Relaxed structures from a DFT study of P at the Σ19 (116)[1-10] symmetric tilt grain boundary in bcc Mo

They can include metastable forms and reference structures, such as a clean host or a free molecule. Learned potentials proposed many of the starting structures, and made any amorphous part.

A slab (Mo108P), relaxed in r2SCAN with the first 14 atoms held:
109
Lattice="4.4559 6.867 0 -4.4559 6.867 0 0 0 39.98" pbc="T T F"
Mo -1.113 6.954 18.646
Mo 3.343 6.954 18.646
Mo 1.115 4.88 19.193
Mo 1.115 11.747 19.193
Mo -1.113 2.616 19.312
Mo -1.113 9.483 19.312
Mo 1.115 2.745 20.704
Mo -1.113 4.949 20.741
Mo 1.115 9.612 20.704
Mo -1.113 11.816 20.741
Mo -3.341 7.062 21.288
Mo 1.115 7.062 21.288
Mo -1.113 2.389 22.086
Mo -1.113 9.256 22.086
P 1.115 3.868 5.352
Mo -1.052 4.066 6.446
Mo -1.174 10.933 6.446
Mo 1.115 1.938 6.932
Mo 1.115 9.003 6.939
Mo -1.15 6.502 7.435
Mo 3.38 6.502 7.435
Mo 1.115 4.453 7.828
Mo 1.115 11.289 7.834
Mo -1.104 2.279 8.287
Mo -1.122 9.146 8.287
Mo -3.341 6.975 8.834
Mo 1.115 6.991 8.806
Mo -1.12 4.832 9.374
Mo -1.106 11.699 9.374
Mo 1.115 2.644 9.886
Mo 1.115 9.528 9.894
Mo -1.111 7.347 10.408
Mo 3.341 7.347 10.408
Mo -3.341 5.182 10.9
Mo 1.115 5.18 10.883
Mo -1.114 2.998 11.394
Mo -1.112 9.865 11.394
Mo -3.341 7.699 11.918
Mo 1.115 7.698 11.898
Mo -1.11 5.541 12.431
Mo 3.34 5.542 12.431
Mo 1.115 3.378 12.95
Mo 1.115 10.244 12.954
Mo -1.113 8.069 13.438
Mo 3.344 8.069 13.438
Mo -3.341 5.913 13.978
Mo 1.115 5.912 13.975
Mo -1.112 3.738 14.469
Mo -1.114 10.604 14.469
Mo -3.341 8.429 14.963
Mo 1.115 8.425 14.956
Mo -1.113 6.26 15.508
Mo 3.343 6.26 15.508
Mo 1.115 4.108 16.024
Mo 1.115 10.973 16.024
Mo -1.113 1.898 16.448
Mo -1.113 8.765 16.448
Mo -3.341 6.625 17.086
Mo 1.115 6.625 17.089
Mo -1.113 4.499 17.547
Mo -1.113 11.366 17.547
Mo 1.115 2.257 17.933
Mo 1.115 9.124 17.931
Mo 1.115 4.637 22.432
Mo 1.115 11.504 22.432
Mo -1.113 6.749 22.876
Mo 3.343 6.749 22.876
Mo 1.115 2.022 23.544
Mo 1.115 8.889 23.544
Mo -1.113 4.238 23.96
Mo -1.113 11.105 23.96
Mo -3.341 6.387 24.46
Mo 1.115 6.387 24.46
Mo -1.113 8.546 25.034
Mo 3.343 8.546 25.034
Mo 1.115 3.865 25.513
Mo 1.115 10.732 25.513
Mo -1.113 6.036 26.004
Mo 3.343 6.036 26.004
Mo -3.341 8.194 26.546
Mo 1.115 8.194 26.546
Mo -1.113 3.507 27.029
Mo -1.113 10.374 27.029
Mo -3.341 5.668 27.539
Mo 1.115 5.668 27.539
Mo -1.113 7.828 28.077
Mo 3.343 7.828 28.077
Mo 1.115 3.129 28.585
Mo 1.115 9.996 28.585
Mo -1.113 5.308 29.097
Mo 3.343 5.308 29.097
Mo -3.341 7.48 29.575
Mo 1.115 7.479 29.575
Mo -1.113 2.791 30.085
Mo -1.113 9.658 30.085
Mo 1.115 4.959 30.584
Mo 1.115 11.826 30.584
Mo -1.113 7.118 31.167
Mo 3.343 7.118 31.167
Mo 1.115 2.431 31.706
Mo 1.115 9.298 31.706
Mo -1.113 4.551 32.185
Mo -1.113 11.417 32.185
Mo -3.341 6.638 32.557
Mo 1.115 6.638 32.557
Mo -1.113 2.055 32.984
Mo -1.113 8.922 32.984
Mo 1.115 4.293 33.481
Mo 1.115 11.16 33.481
